Relaxed point defects in CsTl2I3 (Immm)

Each is one defect in a periodic cell, named by the atoms that it adds and removes. Nearby atoms may have rearranged, and its site needn't be the most stable one. Unless it was free, the lattice is the bulk crystal's, which may come from another functional.

One I vacancy (Cs8I23Tl16, charge +1), relaxed in r2SCAN+rVV10:
47
Lattice="-9.2841 6.7784 0 9.2841 6.7784 0 0 0 -18.1075" pbc="T T T"
I -6.972 6.786 -15.128
I 2.308 6.773 -15.121
Tl 2.31 3.389 -14.904
I 6.968 6.774 -14.857
Tl -2.326 3.386 -14.757
I -2.313 6.776 -14.849
Tl -2.32 10.163 -14.747
Tl 2.307 10.169 -14.699
I 0.104 3.39 -12.386
I 4.517 3.391 -12.383
Tl -9.186 6.762 -12.408
Tl -4.749 6.765 -12.41
Tl 0.095 6.794 -12.403
Tl 4.541 6.794 -12.408
I -4.627 3.393 -12.192
I -0.01 10.168 -12.177
I -0.003 0.022 -9.069
Cs -2.258 3.384 -9.064
Cs 2.323 3.385 -9.064
I -0.002 6.732 -9.063
I 4.687 6.715 -9.061
I -4.593 6.826 -9.063
Cs -2.368 10.165 -9.062
Cs 2.334 10.164 -9.063
I -4.634 3.386 -5.911
I -0.001 10.168 -5.926
I 0.101 3.386 -5.739
I 4.522 3.385 -5.742
Tl -9.187 6.761 -5.717
Tl -4.74 6.761 -5.716
Tl 0.103 6.791 -5.716
Tl 4.545 6.791 -5.71
Tl -2.318 3.388 -3.359
Tl -2.32 10.165 -3.373
Tl 2.317 10.166 -3.417
I -2.316 6.776 -3.269
I 6.969 6.776 -3.267
Tl 2.316 3.387 -3.217
I -6.966 6.784 -3.002
I 2.317 6.769 -2.997
I -1.604 3.396 -0.005
Cs -4.479 6.427 -0.006
Cs -0.159 7.12 -0.004
Cs 4.802 7.124 -0.005
I -3.036 10.165 -0.003
I 2.324 10.168 -0.009
Cs -0.158 13.219 -0.005

One Cs vacancy (Cs7I24Tl16, charge -1), relaxed in r2SCAN+rVV10:
47
Lattice="-9.2841 6.7784 0 9.2841 6.7784 0 0 0 -18.1075" pbc="T T T"
I -6.943 6.793 -14.875
I -2.311 6.769 -14.942
I 2.303 6.794 -14.942
I 6.929 6.772 -14.865
Tl -2.31 3.376 -14.804
Tl 2.305 3.398 -14.803
Tl -2.323 10.166 -14.804
Tl 2.303 10.186 -14.803
Tl -0.002 0.004 -12.423
Tl -4.598 6.78 -12.428
Tl -0.004 6.782 -12.432
Tl 4.581 6.779 -12.423
I -0.003 3.397 -12.197
I 4.632 3.391 -12.229
I -0.008 10.168 -12.206
I 4.639 10.168 -12.235
Cs -2.325 3.383 -9.059
Cs 2.328 3.382 -9.059
I -4.683 6.775 -9.059
I 0.002 6.79 -9.06
I 4.685 6.779 -9.057
Cs -2.328 10.176 -9.054
Cs 2.325 10.175 -9.059
I -0.001 13.554 -9.06
I -4.634 3.383 -5.881
I 0.006 3.393 -5.913
I -4.643 10.161 -5.877
I 0.005 10.165 -5.914
Tl -9.268 6.779 -5.694
Tl -4.588 6.773 -5.688
Tl 0.011 6.779 -5.686
Tl 4.588 6.773 -5.688
Tl -2.298 3.387 -3.314
Tl 2.311 3.376 -3.303
I 6.944 6.78 -3.252
Tl -2.308 10.177 -3.31
Tl 2.315 10.166 -3.311
I -6.928 6.768 -3.235
I -2.296 6.777 -3.18
I 2.31 6.769 -3.166
I -2.461 3.64 -0.007
I 2.464 3.66 -0.001
Cs -4.898 6.771 0.001
Cs -0.002 6.783 -0.001
Cs 4.908 6.791 -0.007
I -2.462 9.912 -0.004
I 2.462 9.917 -0.004

One Tl vacancy (Cs8I24Tl15, charge -1), relaxed in r2SCAN+rVV10:
47
Lattice="-9.2841 6.7784 0 9.2841 6.7784 0 0 0 -18.1075" pbc="T T T"
Cs -0.002 0.014 -18.06
Cs -4.631 6.778 -18.071
Cs 0 6.78 -18.081
Cs 4.639 6.78 -18.068
I -6.97 6.792 -14.947
I -2.324 6.772 -14.933
I 2.33 6.79 -14.939
I 6.972 6.773 -14.941
Tl -2.282 3.333 -14.698
Tl 2.283 3.35 -14.707
Tl -2.297 10.213 -14.705
Tl 2.283 10.23 -14.711
Tl -4.713 6.781 -12.445
Tl 0.008 6.783 -12.431
Tl 4.707 6.781 -12.442
I 0.002 3.326 -12.231
I -4.646 3.392 -12.221
I 4.633 3.39 -12.217
I -0.006 10.237 -12.241
Cs -2.288 3.308 -9.114
Cs 2.291 3.312 -9.11
I -4.582 6.78 -9.051
Cs -2.289 10.25 -9.115
Cs 2.288 10.267 -9.117
I -9.272 6.784 -9.026
I 0.015 6.784 -9.046
I 4.613 6.78 -9.048
I -4.643 3.391 -5.92
I -0.001 3.395 -5.892
I 4.642 3.391 -5.921
I -0.001 10.164 -5.895
Tl -0.001 0.001 -5.75
Tl -4.648 6.78 -5.723
Tl 0.001 6.78 -5.722
Tl 4.645 6.78 -5.723
Tl -2.329 3.383 -3.351
Tl 2.329 3.384 -3.353
Tl -2.328 10.176 -3.351
Tl 2.326 10.175 -3.353
I -2.329 6.779 -3.162
I 2.326 6.779 -3.163
I -6.932 6.779 -3.13
I 6.931 6.779 -3.13
I -2.297 3.413 -0.013
I 2.298 3.421 -0.015
I -2.296 10.145 -0.014
I 2.298 10.147 -0.015

One interstitial I atom (Cs8I25Tl16, charge +1), relaxed in r2SCAN+rVV10:
49
Lattice="-9.2841 6.7784 0 9.2841 6.7784 0 0 0 -18.1075" pbc="T T T"
I -6.967 6.79 -15.024
I 2.316 6.766 -15.025
I -2.324 6.779 -14.926
I 6.964 6.78 -14.934
Tl 2.317 3.389 -14.714
Tl 2.32 10.167 -14.697
Tl -2.256 3.389 -14.646
Tl -2.389 10.168 -14.647
Tl -9.25 6.775 -12.401
Tl -4.68 6.776 -12.399
Tl 0.037 6.78 -12.398
Tl 4.609 6.783 -12.401
I -4.618 3.391 -12.229
I 0.061 3.389 -12.213
I 4.578 3.39 -12.218
I -0.023 10.167 -12.226
Cs -2.305 3.388 -9.058
Cs 2.32 3.387 -9.057
I -4.63 6.775 -9.058
I -0.01 6.781 -9.056
I 4.647 6.78 -9.058
Cs -2.339 10.165 -9.057
Cs 2.322 10.167 -9.055
I -0.007 13.547 -9.056
I -4.612 3.388 -5.886
I 0.059 3.388 -5.903
I 4.58 3.387 -5.9
I -0.023 10.167 -5.882
Tl -9.251 6.775 -5.711
Tl -4.675 6.774 -5.72
Tl 0.039 6.78 -5.712
Tl 4.612 6.78 -5.716
Tl -2.253 3.389 -3.466
Tl -2.391 10.168 -3.464
Tl 2.318 3.388 -3.403
Tl 2.326 10.166 -3.417
I -2.325 6.778 -3.185
I 6.959 6.78 -3.18
I -6.959 6.789 -3.095
I 2.322 6.765 -3.092
I -2.381 3.389 -0.001
I 0.87 3.404 -0.007
I 3.766 3.382 -0.008
Cs -4.59 6.454 -0.003
Cs -0.046 7.107 -0.003
Cs 4.694 7.104 -0.002
I -2.242 10.174 -0.002
I 2.32 10.168 -0.002
Cs -0.045 13.229 -0.004

One interstitial I atom (Cs8I25Tl16, charge -1), relaxed in r2SCAN+rVV10:
49
Lattice="-9.2841 6.7784 0 9.2841 6.7784 0 0 0 -18.1075" pbc="T T T"
Cs 4.635 6.498 -18.075
I -2.643 3.097 -18.002
Cs -4.639 6.284 -17.959
I 2.662 9.874 -17.999
I -4.634 9.758 -16.637
Tl 1.964 3.341 -15.025
Tl -1.947 10.114 -15.033
I -7.104 6.677 -14.931
I -2.181 6.675 -14.926
I 2.257 6.709 -14.919
I 7.037 6.704 -14.931
Tl -2.207 3.305 -14.691
Tl 2.186 10.087 -14.697
Tl 4.649 6.74 -12.509
Tl -4.646 6.84 -12.532
I 4.644 3.4 -12.366
I -4.655 3.407 -12.307
Tl 0.023 6.697 -12.312
Tl -0.024 13.475 -12.313
I -0.062 3.306 -12.027
I 0.057 10.086 -12.024
Cs 2.347 3.38 -9.11
I -4.651 6.715 -9.097
I 4.631 6.858 -9.131
Cs -2.355 10.161 -9.11
Cs -2.377 3.394 -8.972
Cs 2.369 10.172 -8.97
I -0.002 6.753 -8.935
I -0.021 13.536 -8.933
I 4.642 3.408 -6.093
I 0.058 3.382 -5.831
Tl 4.644 6.8 -5.773
I -0.061 10.161 -5.832
I -4.646 3.421 -5.715
Tl -4.641 6.806 -5.693
Tl -9.192 6.771 -5.609
Tl -0.092 6.771 -5.611
Tl 2.458 3.426 -3.402
Tl -2.456 10.204 -3.398
Tl -2.198 3.408 -3.178
I 2.352 6.816 -3.244
I 6.933 6.816 -3.239
Tl 2.191 10.185 -3.172
I -6.876 6.809 -3.04
I -2.401 6.809 -3.042
I 1.343 3.786 -0.378
I -1.324 10.562 -0.379
Cs 0.03 0.34 -0.016
Cs -0.032 7.112 -0.008

One interstitial Cs atom (Cs9I24Tl16, charge +1), loosely relaxed in r2SCAN+rVV10:
49
Lattice="-9.2841 6.7784 0 9.2841 6.7784 0 0 0 -18.1075" pbc="T T T"
I -2.288 3.166 -18.088
I 2.296 9.949 -18.092
Cs -4.643 9.232 -16.308
I -7.074 6.754 -14.994
I -2.207 6.763 -14.988
I 2.27 6.77 -14.922
I 7.021 6.777 -14.919
Tl -2.376 3.369 -14.729
Tl 2.374 10.14 -14.731
Tl 1.719 3.523 -14.607
Tl -1.722 10.306 -14.603
I -4.644 10.164 -12.551
Tl -4.644 6.734 -12.446
Tl 4.643 6.788 -12.433
Tl 0.012 0.058 -12.29
Tl -0.004 6.836 -12.29
I 4.64 10.157 -12.2
I -0.193 3.445 -12.025
I 0.195 10.225 -12.023
Cs 2.342 3.398 -9.073
I 4.641 6.743 -9.108
I -4.646 6.815 -9.134
Cs -2.347 10.178 -9.078
I 0.005 6.787 -9.018
I 9.273 6.785 -9.017
Cs -2.393 3.381 -8.939
Cs 2.389 10.159 -8.939
I 0.041 3.383 -5.886
I 4.641 3.39 -5.942
I -0.049 10.161 -5.887
I -4.644 3.393 -5.807
Tl -4.644 6.799 -5.757
Tl -0.001 6.771 -5.706
Tl 4.642 6.763 -5.749
Tl -0.004 13.549 -5.704
Tl -2.242 3.353 -3.391
Tl 2.36 3.403 -3.404
Tl 2.235 10.13 -3.394
Tl -2.363 10.183 -3.402
I -6.956 6.777 -3.196
I -2.329 6.782 -3.199
I 2.33 6.772 -3.22
I 6.951 6.773 -3.214
Cs -4.637 5.955 -0.299
Cs 0.051 0.122 -0.077
I 1.892 3.641 -0.073
Cs 4.641 6.823 -0.051
Cs -0.053 6.906 -0.076
I -1.891 10.41 -0.069

One interstitial Tl atom (Cs8I24Tl17, charge +1), relaxed in r2SCAN+rVV10:
49
Lattice="-9.2841 6.7784 0 9.2841 6.7784 0 0 0 -18.1075" pbc="T T T"
Tl -4.646 9.289 -16.027
I -6.933 6.838 -15.056
I -2.346 6.852 -15.055
I 2.248 6.826 -14.917
I 7.026 6.836 -14.914
Tl -2.356 3.432 -14.751
Tl 2.368 10.199 -14.754
Tl 1.904 3.545 -14.594
Tl -1.908 10.333 -14.592
I 4.641 3.397 -12.398
Tl -4.64 6.755 -12.414
Tl 4.635 6.811 -12.404
Tl -9.176 6.831 -12.344
Tl -0.108 6.832 -12.339
I -4.639 3.396 -12.215
I -0.155 3.43 -12.084
I 0.164 10.209 -12.091
Cs 2.338 3.401 -9.065
I -4.641 6.809 -9.102
I 0.023 6.791 -9.059
I 4.644 6.751 -9.086
I 9.265 6.786 -9.063
Cs -2.337 10.181 -9.068
Cs -2.375 3.381 -8.979
Cs 2.375 10.161 -8.977
I 0.023 3.379 -5.909
I -4.643 10.166 -5.907
I -0.028 10.157 -5.91
I 4.642 10.166 -5.848
Tl -4.644 6.783 -5.742
Tl 0.025 6.768 -5.726
Tl 4.643 6.768 -5.728
Tl 9.255 6.768 -5.727
Tl -2.265 3.352 -3.41
Tl 2.341 3.374 -3.409
Tl 2.263 10.131 -3.413
Tl -2.343 10.154 -3.409
I -6.985 6.757 -3.218
I -2.304 6.759 -3.22
I 2.33 6.753 -3.187
I 6.952 6.753 -3.182
Cs -4.641 6.175 -0.238
Cs -9.275 6.781 -0.051
Cs -0.015 6.786 -0.058
I -2.202 3.267 -0.008
I 2.275 3.415 -0.014
Cs 4.64 6.867 -0.024
I 2.192 10.055 -0.01
I -2.284 10.186 -0.014
